Relaxed crystal structures

Na3MgNbO5 (P-1), no spin, relaxed in r2SCAN:
{"group": "P-1", "cell": {"a": 5.689, "b": 6.08, "c": 7.13, "alpha": 102.29, "beta": 81.55, "gamma": 74.4}, "sites": [["Nb", "2i", 0.9055, 0.204, 0.2222], ["Mg", "2i", 0.0982, 0.3044, 0.8155], ["Na", "2i", 0.6847, 0.6066, 0.6109], ["Na", "2i", 0.3275, 0.8891, 0.3857], ["Na", "1d", 0.5, 0, 0], ["Na", "1e", 0.5, 0.5, 0], ["O", "2i", 0.1538, 0.8689, 0.0944], ["O", "2i", 0.9949, 0.2403, 0.4661], ["O", "2i", 0.6581, 0.5176, 0.2782], ["O", "2i", 0.1515, 0.3523, 0.1026], ["O", "2i", 0.6597, 0.041, 0.2813]]}

Na3MgNbO5 (C2), relaxed in r2SCAN:
{"group": "C2", "cell": {"a": 5.381, "b": 15.627, "c": 5.67, "beta": 108.5}, "sites": [["Nb", "2a", 0, 0.392, 0], ["Nb", "2a", 0, 0.6035, 0], ["Mg", "2a", 0, 0.1963, 0], ["Mg", "2a", 0, 0.9984, 0], ["Na", "2a", 0, 0.7997, 0], ["Na", "2b", 0, 0.5013, 0.5], ["Na", "2b", 0, 0.093, 0.5], ["Na", "2b", 0, 0.9006, 0.5], ["Na", "2b", 0, 0.2964, 0.5], ["Na", "2b", 0, 0.7028, 0.5], ["O", "4c", 0.7251, 0.9989, 0.2002], ["O", "4c", 0.7661, 0.4073, 0.2032], ["O", "4c", 0.7532, 0.5999, 0.2005], ["O", "4c", 0.2082, 0.3046, 0.2151], ["O", "4c", 0.2365, 0.6844, 0.2134]]}

Na3NbO4 (P2/c), no spin, relaxed in r2SCAN:
{"group": "P2/c", "cell": {"a": 5.739, "b": 6.539, "c": 5.437, "beta": 109.41}, "sites": [["Nb", "2e", 0, 0.143, 0.25], ["Na", "2e", 0, 0.6231, 0.25], ["Na", "2f", 0.5, 0.3819, 0.25], ["Na", "2f", 0.5, 0.8781, 0.25], ["O", "4g", 0.1992, 0.101, 0.0109], ["O", "4g", 0.2237, 0.664, 0.9595]]}

Na3MgNbO5 (C2/c), relaxed in r2SCAN:
{"group": "C2/c", "cell": {"a": 5.38, "b": 15.625, "c": 11.32, "beta": 108.57}, "sites": [["Nb", "4e", 0, 0.9931, 0.25], ["Nb", "4e", 0, 0.2048, 0.25], ["Mg", "4e", 0, 0.7974, 0.25], ["Mg", "4e", 0, 0.5995, 0.25], ["Na", "4e", 0, 0.4008, 0.25], ["Na", "8f", 0.0169, 0.1022, 0.502], ["Na", "8f", -0.0157, 0.3047, 0.499], ["Na", "4b", 0, 0.5, 0.5], ["O", "8f", 0.7268, 0.6, 0.3506], ["O", "8f", 0.7667, 0.0086, 0.352], ["O", "8f", 0.754, 0.201, 0.351], ["O", "8f", 0.2069, 0.9056, 0.3576], ["O", "8f", 0.2366, 0.2855, 0.3565]]}
